Relaxed structures from a DFT study of interstitial H in amorphous Ga-Zn oxide (Ga:Zn = 1:5)

They can include metastable forms and reference structures, such as a clean host or a free molecule. Learned potentials proposed many of the starting structures, and made any amorphous part.

A periodic cell (Ga12HO78Zn60, net moment 1 μB), relaxed in r2SCAN:
151
Lattice="12.244 0 0 0 12.244 0 0 0 12.244" pbc="T T T"
O 2.477 9.592 0.004
Ga 1.032 3.389 0.247
O 7.583 10.329 0.191
O 5.002 12.17 0.207
Zn 10.902 1.88 0.253
Zn 7.742 2.394 0.339
O 10.278 9.606 0.252
Ga 3.697 8.255 0.423
Zn 5.686 10.297 0.393
O 0.925 5.152 0.702
Ga 8.676 8.922 0.703
O 1.592 12.226 0.784
Zn 5.883 4.413 1.123
Zn 2.774 5.661 1.173
O 9.389 2.362 1.301
Zn 11.54 6.221 1.315
Zn 10.961 11.145 1.34
O 9.726 5.604 1.518
O 0.319 2.491 1.714
O 5.046 8.926 1.67
Zn 2.102 10.559 1.693
O 4.162 4.617 1.849
O 0.214 10.003 1.847
O 6.385 2.461 1.899
O 2.75 7.444 1.906
Zn 5.243 0.778 2.026
Ga 1.498 1.104 2.185
O 3.368 1.456 2.156
O 9.517 11.823 2.424
O 6.501 5.956 2.496
O 8.087 8.908 2.486
Zn 6.38 7.866 2.662
Ga 9.351 1.347 2.828
Zn 8.437 5.598 2.889
Zn 7.901 10.932 2.943
O 6.006 11.457 2.921
Zn 3.575 3.126 3.001
O 12.106 6.937 3.039
Zn 11.978 8.933 3.303
Zn 4.795 9.924 3.35
Zn 0.013 3.429 3.517
Zn 4.923 5.434 3.547
Zn 1.855 7.156 3.526
O 3.021 10.65 3.469
Ga 6.774 2.892 3.702
O 10.701 2.088 3.836
O 1.907 3.847 3.834
O 1.135 0.693 3.903
O 7.901 1.451 4.086
Zn 8.97 8.529 4.137
O 5.125 3.542 4.228
O 7.965 4.214 4.289
Zn 10.83 6.437 4.425
O 8.838 6.682 4.526
O 5.886 8.628 4.493
Zn 2.844 0.168 4.575
O 3.438 6.216 4.611
O 10.65 9.156 4.633
O 4.601 0.944 4.786
O 11.212 4.558 4.758
O 1.104 8.468 4.825
Zn 9.657 3.408 4.913
Zn 6.107 11.944 4.86
Zn 11.832 0.978 4.977
O 7.959 11.096 4.985
Zn 2.363 9.862 5.135
Ga 2.518 4.745 5.294
Zn 7.601 5.629 5.716
Zn 4.702 7.509 5.655
Zn 8.78 0.558 5.811
Zn 6.969 9.6 5.96
Ga 4.696 2.205 6.113
Zn 10.06 10.336 6.073
O 10.646 12.172 6.099
O 3.54 8.881 6.327
O 2.041 11.479 6.269
O 3.441 3.549 6.43
O 11.202 6.878 6.395
Ga 0.097 8.322 6.357
O 0.126 2.105 6.5
O 5.577 10.878 6.507
O 9.273 2.508 6.562
O 5.854 6.19 6.555
Zn 11.624 4.877 6.654
O 1.337 5.033 6.692
O 6.138 3.19 6.755
O 8.656 9.152 6.867
Zn 1.645 2.951 7.201
O 11.758 9.886 7.184
Zn 3.717 11.223 7.243
Zn 0.263 11.754 7.152
Zn 9.603 7.468 7.356
O 4.384 0.928 7.536
Ga 7.683 2.623 7.512
Zn 4.899 4.707 7.476
O 8.424 5.939 7.526
O 7.74 0.745 7.653
Zn 10.932 2.027 7.785
Zn 6.073 12.127 7.907
O 1.108 7.956 7.983
Ga 2.921 8.511 7.998
Zn 6.782 6.854 8.245
O 10.976 4.027 8.254
Zn 1.769 6.034 8.283
O 3.556 6.871 8.453
O 11.963 0.468 8.803
Zn 9.174 4.749 8.899
Zn 8.599 9.592 8.891
O 3.409 10.028 8.93
O 2.104 2.543 8.96
Zn 11.903 9.042 8.996
H 9.922 1.778 9.124
O 6.876 8.67 9.056
O 7.84 3.366 9.162
O 10.143 8.227 9.15
Zn 3.767 1.496 9.272
O 4.418 4.411 9.316
Zn 8.634 0.724 9.418
Zn 5.273 9.717 9.639
O 9.328 11.169 9.731
O 5.989 11.493 9.704
O 1.216 5.191 9.923
Zn 0.967 1.377 10.012
O 6.328 6.083 9.993
Zn 11.674 4.35 10.058
Zn 4.392 6.275 10.114
Zn 2.79 3.884 10.189
Zn 6.2 3.89 10.175
Zn 11.237 11.524 10.216
O 2.583 0.283 10.385
O 5.227 2.087 10.428
O 0.337 10.107 10.436
O 10.005 5.308 10.595
Zn 2.288 10.635 10.593
Zn 10.221 7.283 10.825
Zn 6.783 7.742 10.905
Ga 5.984 0.545 10.988
O 12.084 2.734 11.17
O 7.796 0.935 11.266
Zn 1.282 6.488 11.354
O 5.135 8.756 11.351
O 3.236 6.666 11.637
Zn 8.896 11.508 11.726
O 2.669 2.928 11.885
O 11.905 7.345 11.877
O 8.419 7.431 11.875
O 10.726 0.053 11.964
O 7.159 4.181 11.996
Zn 8.733 5.343 12.13
Zn 3.155 0.961 12.176
Zn 0.054 9.222 12.228

A periodic cell (Ga12HO78Zn60, net moment 1 μB), relaxed in HSE06:
151
Lattice="12.244 0 0 0 12.244 0 0 0 12.244" pbc="T T T"
Zn 0.12 9.14 0.064
O 2.502 9.596 0.052
Ga 1.016 3.395 0.247
O 10.321 9.591 0.241
O 5.04 12.198 0.198
Zn 10.897 1.883 0.278
Zn 7.736 2.44 0.334
O 7.614 10.406 0.312
Ga 3.717 8.262 0.442
Zn 5.698 10.317 0.386
O 0.931 5.146 0.708
Ga 8.702 8.96 0.701
O 1.569 12.239 0.789
Zn 5.875 4.432 1.122
Zn 2.778 5.678 1.149
O 9.369 2.349 1.309
Zn 11.525 6.205 1.315
Zn 10.934 11.113 1.397
O 9.707 5.601 1.517
O 0.304 2.5 1.709
O 5.069 8.938 1.663
Zn 2.096 10.585 1.709
O 4.138 4.603 1.819
O 6.372 2.486 1.892
O 2.799 7.433 1.933
O 0.216 9.998 1.871
Zn 5.246 0.8 2.012
O 3.352 1.456 2.148
Ga 1.483 1.118 2.181
O 6.457 5.995 2.465
O 8.142 8.903 2.496
O 9.525 11.825 2.496
Zn 6.409 7.904 2.67
Ga 9.334 1.352 2.836
Zn 8.385 5.659 2.857
Zn 7.867 10.938 2.902
O 5.976 11.475 2.917
Zn 3.568 3.126 2.995
O 12.106 6.933 3.037
Zn 12.002 8.922 3.319
Zn 4.79 9.923 3.332
Zn 0.003 3.441 3.509
Zn 4.881 5.444 3.508
Zn 1.862 7.138 3.531
O 3.026 10.66 3.47
Ga 6.737 2.923 3.694
O 10.685 2.123 3.836
O 1.891 3.822 3.846
O 1.103 0.691 3.886
O 7.877 1.49 4.066
O 5.098 3.576 4.204
O 7.908 4.272 4.244
Zn 9.012 8.585 4.171
Zn 10.81 6.439 4.399
O 8.834 6.721 4.499
O 5.876 8.626 4.494
Zn 2.818 0.17 4.567
O 3.405 6.187 4.628
O 10.71 9.171 4.696
O 4.575 0.961 4.801
Zn 9.6 3.485 4.805
O 11.21 4.567 4.778
O 1.127 8.482 4.804
Zn 11.775 0.938 4.934
O 7.909 11.086 4.944
Zn 6.061 11.938 4.851
Zn 2.391 9.862 5.136
Ga 2.514 4.7 5.305
Zn 4.691 7.496 5.644
Zn 7.594 5.678 5.705
Zn 8.695 0.573 5.763
Zn 6.956 9.618 5.955
Zn 10.06 10.383 6.114
O 10.532 12.22 6.056
Ga 4.653 2.158 6.169
Ga 0.037 8.428 6.279
O 3.562 8.883 6.326
O 2.091 11.477 6.257
O 3.403 3.502 6.441
O 11.18 6.956 6.362
O 9.139 2.643 6.465
O 5.589 10.895 6.527
O 5.835 6.19 6.56
O 0.194 1.739 6.668
O 1.315 4.946 6.705
Zn 11.61 5.041 6.655
O 6.077 3.177 6.754
O 8.656 9.198 6.869
Zn 0.328 11.887 7.134
Zn 1.596 2.907 7.224
O 11.803 9.988 7.173
Zn 3.738 11.203 7.255
Zn 9.592 7.515 7.367
Zn 10.756 2.292 7.489
Ga 7.623 2.653 7.516
Zn 4.878 4.691 7.467
O 8.409 5.999 7.511
O 7.756 0.783 7.637
O 4.39 0.898 7.575
O 1.087 7.964 7.891
Zn 6.108 12.13 7.929
Ga 2.894 8.507 7.969
O 10.949 4.12 8.205
Zn 6.757 6.868 8.245
Zn 1.729 6.044 8.256
O 3.504 6.87 8.442
H 11.264 0.68 8.901
Zn 9.135 4.802 8.893
Zn 11.947 9.047 8.938
Zn 8.597 9.608 8.911
O 3.402 9.996 8.929
O 2.067 2.487 8.983
O 12.076 0.169 9.085
O 7.818 3.41 9.137
O 10.169 8.264 9.143
O 6.875 8.684 9.054
Zn 3.745 1.46 9.298
O 4.39 4.425 9.312
Zn 8.759 0.759 9.36
Zn 5.269 9.724 9.637
O 5.995 11.498 9.72
O 9.326 11.17 9.788
O 1.188 5.185 9.899
Zn 11.637 4.34 10.033
O 6.292 6.107 9.99
Zn 4.359 6.285 10.093
Zn 1.013 1.373 10.165
Zn 2.762 3.868 10.156
Zn 6.183 3.903 10.171
O 2.616 0.237 10.428
O 5.209 2.103 10.425
O 0.39 9.94 10.488
Zn 11.191 11.223 10.502
O 9.992 5.344 10.577
Zn 2.299 10.594 10.608
Zn 10.234 7.317 10.821
Zn 6.775 7.747 10.897
Ga 5.997 0.58 10.967
O 7.8 1.01 11.22
O 12.054 2.744 11.181
Zn 1.273 6.459 11.341
O 5.147 8.785 11.363
O 3.224 6.695 11.633
Zn 8.823 11.624 11.747
O 2.618 2.891 11.849
O 11.901 7.304 11.897
O 8.419 7.485 11.869
O 7.151 4.218 11.992
O 10.694 0.045 12.058
Zn 8.731 5.378 12.111
Zn 3.175 0.94 12.203

A periodic cell (Ga12HO78Zn60, charge -1), relaxed in r2SCAN:
151
Lattice="12.244 0 0 0 12.244 0 0 0 12.244" pbc="T T T"
O 2.484 9.593 0.049
O 7.592 10.358 -0.001
Zn 10.745 1.872 0.113
Zn 0.107 9.118 0.056
O 10.331 9.534 0.194
O 4.879 12.176 0.227
Ga 0.976 3.326 0.303
Zn 5.699 10.334 0.341
Ga 3.707 8.258 0.441
Zn 7.692 2.463 0.489
Ga 8.669 8.994 0.601
O 0.903 5.103 0.735
O 1.539 0.015 0.843
Zn 5.798 4.438 1.135
Zn 2.724 5.663 1.216
O 9.42 2.441 1.342
Zn 11.514 6.184 1.325
Zn 10.865 11.113 1.273
O 9.685 5.642 1.54
O 5.065 8.96 1.635
Zn 2.081 10.578 1.705
O 0.281 2.491 1.804
O 0.189 10.033 1.828
O 4.089 4.586 1.883
O 2.788 7.444 1.948
Zn 5.154 0.798 2.017
O 6.276 2.489 1.961
Ga 1.379 1.071 2.292
O 8.057 8.973 2.383
O 9.513 11.847 2.431
O 3.266 1.351 2.471
O 6.429 5.994 2.469
Zn 6.39 7.897 2.625
Ga 9.409 1.373 2.827
Zn 7.848 10.992 2.831
Zn 8.362 5.649 2.871
O 5.953 11.486 2.896
O 12.108 6.974 3.018
Zn 3.539 3.116 3.064
Zn 11.979 8.969 3.294
Zn 4.787 9.919 3.312
Zn 1.845 7.15 3.543
O 3.026 10.661 3.458
Zn 12.234 3.41 3.591
Zn 4.893 5.448 3.553
Ga 6.708 2.912 3.745
O 1.879 3.831 3.905
O 1.005 0.575 4.004
O 7.911 1.5 4.046
O 10.688 2.054 3.959
Zn 8.923 8.627 4.065
O 7.896 4.269 4.247
O 5.078 3.587 4.277
Zn 10.761 6.49 4.339
Zn 2.862 0.237 4.463
O 8.785 6.767 4.488
O 5.867 8.621 4.472
O 10.598 9.284 4.531
O 3.41 6.212 4.628
O 11.171 4.619 4.712
O 1.124 8.523 4.793
O 4.63 0.923 4.889
Zn 9.597 3.468 4.855
O 7.882 11.003 4.854
Zn 6.032 11.844 4.875
Zn 2.417 9.889 5.132
Zn 11.771 0.954 5.199
Ga 2.554 4.715 5.34
Zn 8.586 0.493 5.617
Zn 4.706 7.485 5.642
Zn 7.607 5.628 5.73
Zn 6.988 9.544 5.945
Zn 10.124 10.324 6.073
Ga 4.695 2.14 6.248
O 11.196 6.973 6.284
Ga 0.175 8.324 6.343
O 3.563 8.869 6.322
O 2.181 11.481 6.294
O 10.371 12.23 6.285
O 3.426 3.497 6.492
O 0.069 2.199 6.569
O 9.185 2.95 6.614
Zn 11.653 5.023 6.573
O 5.825 6.164 6.558
O 5.687 10.85 6.607
O 1.361 5.063 6.71
O 6.12 3.152 6.824
O 8.686 9.174 6.846
O 11.83 9.897 7.141
Zn 1.618 2.981 7.259
Zn 9.617 7.479 7.31
Zn 3.852 11.207 7.269
Zn 0.625 11.612 7.38
O 7.863 0.752 7.464
Zn 4.925 4.664 7.522
O 8.386 6.029 7.514
O 4.484 0.865 7.645
Ga 7.691 2.615 7.615
Zn 10.793 2.543 7.696
O 1.133 7.926 7.96
Ga 2.947 8.495 7.993
Zn 6.275 12.123 8.005
Zn 6.733 6.857 8.248
Zn 9.854 0.28 8.271
O 11.015 4.411 8.268
Zn 1.802 5.995 8.339
O 3.565 6.87 8.481
O 12.049 0.098 8.895
Zn 9.127 4.843 8.911
Zn 8.596 9.529 8.869
O 3.416 10.01 8.93
H 10.063 1.793 8.983
O 2.064 2.479 9.003
O 6.856 8.686 9.038
Zn 11.909 8.982 8.968
O 10.163 8.176 9.127
O 7.773 3.497 9.184
Zn 3.715 1.395 9.317
O 4.373 4.422 9.354
O 9.429 11.117 9.548
Zn 5.285 9.751 9.643
O 5.964 11.536 9.778
Zn 0.858 1.315 9.97
O 1.259 5.137 9.968
O 6.298 6.107 10.004
Zn 11.659 4.405 10.105
Zn 6.167 3.882 10.214
Zn 4.372 6.267 10.152
Zn 2.809 3.778 10.258
O 2.509 0.212 10.388
Zn 11.299 11.291 10.391
O 5.117 2.121 10.479
O 0.401 9.891 10.475
Zn 2.292 10.562 10.591
O 9.971 5.309 10.653
Zn 10.222 7.282 10.84
Zn 6.758 7.76 10.899
Ga 5.939 0.618 11.05
O 12.042 2.727 11.179
O 5.106 8.767 11.335
Zn 1.291 6.439 11.378
Zn 8.726 11.688 11.354
O 7.632 0.991 11.568
O 3.232 6.662 11.681
O 8.401 7.452 11.846
O 10.624 0.027 11.915
O 11.909 7.271 11.894
O 2.623 2.848 11.968
O 7.104 4.226 12.056
Zn 8.684 5.373 12.147
Zn 3.061 0.887 12.158

A periodic cell (Ga12HO78Zn60, charge -1), relaxed in HSE06:
151
Lattice="12.244 0 0 0 12.244 0 0 0 12.244" pbc="T T T"
O 7.588 10.363 0.028
Zn 10.743 1.867 0.108
Zn 0.083 9.122 0.059
O 2.501 9.6 0.057
O 10.32 9.534 0.226
O 4.89 12.187 0.232
Ga 0.976 3.338 0.294
Zn 5.691 10.335 0.341
Ga 3.708 8.261 0.441
Zn 7.691 2.466 0.488
Ga 8.66 8.994 0.607
O 0.911 5.111 0.728
O 1.544 0.028 0.839
Zn 5.821 4.438 1.155
Zn 2.743 5.662 1.186
O 9.418 2.433 1.341
Zn 11.514 6.191 1.319
Zn 10.849 11.111 1.303
O 9.686 5.63 1.529
O 5.066 8.958 1.633
Zn 2.071 10.589 1.702
O 0.3 2.509 1.799
O 0.185 10.032 1.829
O 4.094 4.583 1.875
Zn 5.159 0.8 2.023
O 6.288 2.499 1.973
O 2.815 7.427 1.952
Ga 1.396 1.089 2.277
O 8.062 8.969 2.391
O 3.273 1.364 2.456
O 6.429 6.002 2.475
O 9.511 11.857 2.469
Zn 6.386 7.909 2.638
Ga 9.397 1.384 2.829
Zn 8.362 5.654 2.863
Zn 7.842 10.993 2.854
O 5.947 11.487 2.907
O 12.112 6.968 3.019
Zn 3.549 3.12 3.066
Zn 11.991 8.964 3.294
Zn 4.778 9.918 3.303
Zn 4.876 5.452 3.538
Zn 1.855 7.157 3.54
O 3.022 10.659 3.463
Zn 12.238 3.433 3.566
Ga 6.711 2.928 3.755
O 10.687 2.08 3.943
O 1.884 3.81 3.927
O 0.994 0.569 3.965
O 7.914 1.522 4.05
Zn 8.945 8.621 4.057
O 5.086 3.606 4.271
O 7.902 4.28 4.252
Zn 10.783 6.48 4.349
Zn 2.843 0.229 4.475
O 8.808 6.764 4.475
O 5.86 8.618 4.481
O 10.611 9.28 4.536
O 3.4 6.2 4.645
O 11.189 4.608 4.746
O 1.127 8.529 4.786
O 4.618 0.939 4.888
Zn 9.594 3.48 4.858
O 7.864 11.021 4.867
Zn 6.012 11.852 4.881
Zn 11.736 0.93 5.125
Zn 2.401 9.908 5.145
Ga 2.565 4.697 5.349
Zn 8.581 0.508 5.628
Zn 7.608 5.659 5.72
Zn 4.696 7.487 5.654
Zn 6.974 9.569 5.953
Zn 10.128 10.323 6.076
Ga 4.699 2.124 6.261
O 11.212 6.997 6.286
Ga 0.166 8.374 6.329
O 3.549 8.871 6.322
O 2.173 11.509 6.284
O 10.356 12.224 6.283
O 3.439 3.484 6.491
O 9.209 2.866 6.592
Zn 11.653 5.077 6.601
O 5.834 6.168 6.566
O 5.66 10.857 6.608
O 0.182 1.853 6.693
O 1.358 4.985 6.727
O 6.136 3.126 6.812
O 8.681 9.177 6.84
O 11.856 9.95 7.123
Zn 1.628 2.941 7.25
Zn 9.624 7.495 7.31
Zn 3.82 11.212 7.278
Zn 0.562 11.828 7.319
O 7.84 0.735 7.476
Zn 4.949 4.641 7.514
O 8.412 6.027 7.504
Ga 7.707 2.595 7.606
O 4.47 0.865 7.652
Zn 10.839 2.461 7.651
O 1.124 7.935 7.934
Ga 2.93 8.503 7.986
Zn 6.246 12.119 8.012
O 11.033 4.324 8.24
Zn 9.796 0.25 8.298
Zn 1.793 6.004 8.318
Zn 6.754 6.845 8.255
O 3.543 6.879 8.47
Zn 9.148 4.815 8.885
Zn 11.923 9.044 8.933
Zn 8.599 9.513 8.871
O 3.412 9.999 8.931
O 12.032 0.094 8.966
H 10.031 1.776 8.963
O 2.063 2.484 9.013
O 6.856 8.68 9.034
O 10.187 8.193 9.114
O 7.77 3.501 9.155
Zn 3.715 1.403 9.327
O 4.377 4.426 9.347
Zn 5.281 9.747 9.646
O 9.408 11.097 9.577
O 5.953 11.534 9.789
Zn 0.874 1.307 9.983
O 1.245 5.155 9.953
O 6.292 6.108 10.004
Zn 11.66 4.391 10.088
Zn 4.366 6.276 10.128
Zn 2.799 3.795 10.244
Zn 6.174 3.881 10.213
O 2.526 0.21 10.396
Zn 11.282 11.287 10.424
O 5.124 2.121 10.479
O 0.392 9.886 10.488
O 9.979 5.321 10.615
Zn 2.278 10.562 10.593
Zn 10.23 7.292 10.822
Zn 6.757 7.759 10.893
Ga 5.938 0.619 11.051
O 12.035 2.74 11.19
O 5.112 8.765 11.34
Zn 1.285 6.441 11.374
Zn 8.714 11.691 11.376
O 7.625 0.999 11.563
O 3.229 6.673 11.671
O 8.407 7.465 11.837
O 10.608 0.021 11.949
O 11.903 7.273 11.895
O 2.615 2.862 11.957
O 7.113 4.231 12.054
Zn 8.699 5.38 12.123
Zn 3.068 0.897 12.158

A periodic cell (Ga12HO78Zn60, charge +1), relaxed in r2SCAN:
151
Lattice="12.244 0 0 0 12.244 0 0 0 12.244" pbc="T T T"
O 2.472 9.605 0.02
O 10.329 9.595 0.148
O 7.62 10.381 0.08
Zn 10.791 1.904 0.18
O 4.93 12.13 0.203
H 3.329 3.342 0.28
Ga 0.933 3.436 0.325
Zn 5.732 10.305 0.336
Ga 3.721 8.285 0.415
Zn 7.725 2.474 0.451
Ga 8.701 8.986 0.6
O 0.926 5.19 0.741
O 1.475 12.195 0.821
Zn 5.862 4.454 1.128
Zn 2.759 5.749 1.235
Zn 11.514 6.262 1.316
Zn 10.879 11.139 1.276
O 9.428 2.479 1.353
O 9.7 5.663 1.516
O 5.089 8.941 1.624
O 4.06 4.489 1.725
Zn 2.047 10.527 1.739
O 0.319 2.515 1.785
O 0.162 10.002 1.823
O 6.324 2.508 1.946
Zn 5.222 0.809 1.983
O 2.808 7.502 1.967
O 3.309 1.463 2.099
Ga 1.447 1.085 2.219
O 8.101 8.943 2.391
O 6.434 5.964 2.463
O 9.536 11.854 2.461
Zn 6.415 7.884 2.625
Ga 9.39 1.387 2.814
Zn 7.857 10.972 2.806
Zn 8.4 5.627 2.871
O 5.96 11.486 2.879
O 12.117 6.941 3.048
Zn 3.581 3.062 3.078
Zn 11.989 8.943 3.289
Zn 4.778 9.904 3.288
Zn 4.859 5.445 3.485
O 3.026 10.658 3.466
Zn 0.008 3.426 3.592
Zn 1.847 7.165 3.557
Ga 6.736 2.941 3.734
O 1.054 0.556 3.9
O 10.699 2.08 3.925
O 1.913 3.747 3.921
O 7.907 1.508 4.039
Zn 8.973 8.602 4.055
O 5.094 3.617 4.224
O 7.954 4.253 4.283
Zn 10.799 6.445 4.391
O 8.821 6.745 4.485
O 5.865 8.604 4.456
Zn 2.788 0.169 4.61
O 3.402 6.188 4.603
O 10.664 9.178 4.623
O 4.55 0.949 4.821
O 11.204 4.57 4.812
O 1.122 8.535 4.799
O 7.887 10.986 4.838
Zn 5.983 11.842 4.826
Zn 9.616 3.435 4.938
Zn 11.749 0.86 4.989
Zn 2.446 9.858 5.151
Ga 2.568 4.691 5.331
Zn 8.562 0.483 5.573
Zn 4.717 7.467 5.635
Zn 7.619 5.66 5.705
Zn 6.958 9.55 5.919
Zn 10.052 10.305 6.05
Ga 4.719 2.101 6.233
O 10.369 12.211 6.187
O 11.218 6.966 6.342
Ga 0.086 8.439 6.307
O 3.599 8.857 6.33
O 2.143 11.462 6.32
O 3.492 3.493 6.474
O 5.855 6.151 6.547
O 0.352 1.698 6.566
O 5.651 10.891 6.551
O 9.342 2.662 6.668
O 6.211 3.07 6.741
O 1.359 4.935 6.728
Zn 11.641 5.051 6.676
O 8.647 9.164 6.854
Zn 1.702 2.896 7.188
O 11.803 10.034 7.154
Zn 0.437 11.912 7.233
Zn 9.598 7.475 7.31
Zn 3.816 11.221 7.287
O 7.898 0.66 7.504
Zn 4.995 4.622 7.463
O 8.43 5.962 7.508
Zn 11.059 2.312 7.566
Ga 7.748 2.542 7.603
O 4.467 0.882 7.66
O 1.099 7.994 7.912
Ga 2.924 8.52 7.984
Zn 6.242 12.092 7.991
Zn 9.697 0.02 8.131
Zn 6.767 6.82 8.245
O 11.05 4.127 8.266
Zn 1.741 6.069 8.257
O 3.509 6.887 8.494
O 11.636 0.522 8.827
Zn 9.157 4.767 8.897
Zn 11.896 9.06 8.935
Zn 8.578 9.477 8.905
O 3.416 10.026 8.935
O 2.02 2.489 8.999
O 6.843 8.65 9.034
O 10.177 8.191 9.101
O 7.814 3.412 9.173
Zn 3.704 1.441 9.347
O 4.422 4.409 9.289
Zn 5.285 9.733 9.636
O 9.396 11.079 9.593
O 5.957 11.524 9.766
O 1.22 5.219 9.924
Zn 0.801 1.351 9.992
Zn 2.747 3.931 10.039
O 6.312 6.074 9.995
Zn 11.67 4.419 10.092
Zn 4.388 6.277 10.114
Zn 6.196 3.871 10.204
O 2.429 0.26 10.391
O 0.362 10.054 10.408
Zn 11.248 11.413 10.364
O 5.099 2.127 10.527
O 9.997 5.32 10.596
Zn 2.289 10.566 10.552
Zn 10.24 7.298 10.807
Zn 6.763 7.728 10.899
Ga 5.964 0.616 11.024
O 12.088 2.765 11.207
O 5.125 8.757 11.327
Zn 1.312 6.509 11.361
Zn 8.738 11.69 11.423
O 7.652 1.006 11.529
O 3.247 6.675 11.668
O 8.428 7.464 11.819
O 10.626 0.085 11.937
O 2.643 3.024 11.902
O 11.919 7.326 11.866
O 7.146 4.233 12.02
Zn 8.716 5.388 12.119
Zn 3.095 0.617 12.205
Zn 0.085 9.193 12.233

A periodic cell (Ga12HO78Zn60, charge +1), relaxed in HSE06:
151
Lattice="12.244 0 0 0 12.244 0 0 0 12.244" pbc="T T T"
O 2.483 9.612 0.025
O 7.609 10.363 0.038
Zn 10.785 1.898 0.164
O 10.316 9.596 0.163
O 4.937 12.133 0.207
Ga 0.93 3.439 0.325
H 3.321 3.356 0.293
Zn 5.728 10.3 0.329
Ga 3.717 8.286 0.415
Zn 7.723 2.471 0.451
Ga 8.687 8.991 0.592
O 0.926 5.19 0.734
O 1.483 12.204 0.836
Zn 5.876 4.447 1.147
Zn 2.767 5.748 1.211
O 9.429 2.467 1.346
Zn 11.511 6.262 1.312
Zn 10.862 11.137 1.285
O 9.7 5.653 1.516
O 5.086 8.944 1.619
O 4.061 4.486 1.716
Zn 2.034 10.529 1.741
O 0.336 2.524 1.788
O 0.153 10.001 1.82
Zn 5.226 0.809 1.985
O 6.336 2.51 1.958
O 2.828 7.488 1.97
O 3.316 1.466 2.105
Ga 1.459 1.098 2.222
O 8.091 8.956 2.38
O 6.434 5.969 2.467
O 9.523 11.866 2.464
Zn 6.406 7.891 2.626
Ga 9.387 1.394 2.813
Zn 7.857 10.978 2.846
Zn 8.397 5.619 2.871
O 5.959 11.491 2.895
O 12.122 6.939 3.044
Zn 3.583 3.068 3.076
Zn 11.998 8.936 3.289
Zn 4.779 9.908 3.278
Zn 4.849 5.436 3.471
O 3.024 10.649 3.474
Zn 0.014 3.43 3.592
Zn 1.854 7.164 3.552
Ga 6.739 2.946 3.742
O 1.057 0.568 3.895
O 10.697 2.081 3.919
O 1.918 3.75 3.93
O 7.916 1.523 4.047
Zn 8.981 8.577 4.021
O 5.1 3.619 4.219
O 7.955 4.253 4.292
Zn 10.815 6.438 4.394
O 8.835 6.737 4.476
O 5.869 8.607 4.46
Zn 2.783 0.156 4.611
O 3.404 6.181 4.606
O 10.65 9.187 4.59
O 4.54 0.954 4.835
O 11.204 4.564 4.816
O 1.121 8.53 4.801
Zn 5.979 11.86 4.839
Zn 9.616 3.429 4.94
O 7.881 11.018 4.863
Zn 11.753 0.874 4.983
Zn 2.442 9.853 5.156
Ga 2.578 4.688 5.333
Zn 8.585 0.505 5.588
Zn 4.718 7.467 5.634
Zn 7.622 5.672 5.706
Zn 6.957 9.573 5.926
Zn 10.06 10.296 6.029
Ga 4.71 2.096 6.245
O 10.386 12.2 6.2
O 11.229 6.971 6.338
Ga 0.104 8.431 6.313
O 3.595 8.851 6.332
O 2.135 11.454 6.321
O 3.494 3.492 6.473
O 0.356 1.698 6.566
O 5.858 6.153 6.553
O 5.639 10.897 6.557
O 9.338 2.638 6.665
O 6.205 3.055 6.745
O 1.369 4.934 6.727
Zn 11.654 5.053 6.671
O 8.652 9.165 6.847
O 11.806 10.017 7.146
Zn 1.704 2.899 7.194
Zn 0.418 11.908 7.229
Zn 9.607 7.48 7.301
Zn 3.804 11.222 7.294
O 7.893 0.663 7.516
Zn 5 4.615 7.463
O 8.439 5.97 7.505
Zn 11.061 2.306 7.565
Ga 7.745 2.538 7.601
O 4.455 0.88 7.664
O 1.108 7.992 7.913
Ga 2.928 8.519 7.982
Zn 6.233 12.098 7.992
Zn 9.688 0.014 8.134
Zn 6.773 6.819 8.248
O 11.051 4.121 8.255
Zn 1.753 6.068 8.256
O 3.51 6.892 8.49
O 11.631 0.528 8.835
Zn 9.159 4.764 8.889
Zn 11.9 9.055 8.929
Zn 8.589 9.464 8.896
O 3.413 10.017 8.936
O 2.027 2.489 9.002
O 6.846 8.653 9.031
O 10.184 8.184 9.098
O 7.811 3.417 9.159
O 4.422 4.416 9.294
Zn 3.703 1.431 9.356
Zn 5.289 9.735 9.643
O 9.393 11.072 9.589
O 5.933 11.535 9.765
O 1.219 5.219 9.917
Zn 0.808 1.357 9.991
Zn 2.75 3.928 10.047
O 6.311 6.08 9.996
Zn 11.67 4.415 10.08
Zn 4.388 6.286 10.107
Zn 6.199 3.873 10.206
O 2.425 0.257 10.401
O 0.351 10.053 10.405
Zn 11.234 11.411 10.363
O 5.094 2.124 10.531
O 9.998 5.318 10.588
Zn 2.277 10.56 10.551
Zn 10.234 7.292 10.805
Zn 6.766 7.732 10.891
Ga 5.959 0.618 11.025
O 12.088 2.771 11.212
O 5.121 8.75 11.327
Zn 1.303 6.501 11.357
Zn 8.729 11.69 11.415
O 7.644 1.006 11.525
O 3.24 6.683 11.663
O 8.428 7.466 11.821
O 10.62 0.08 11.938
O 2.64 3.042 11.913
O 11.915 7.329 11.862
O 7.147 4.231 12.022
Zn 8.72 5.386 12.115
Zn 3.099 0.605 12.212
Zn 0.06 9.195 12.231
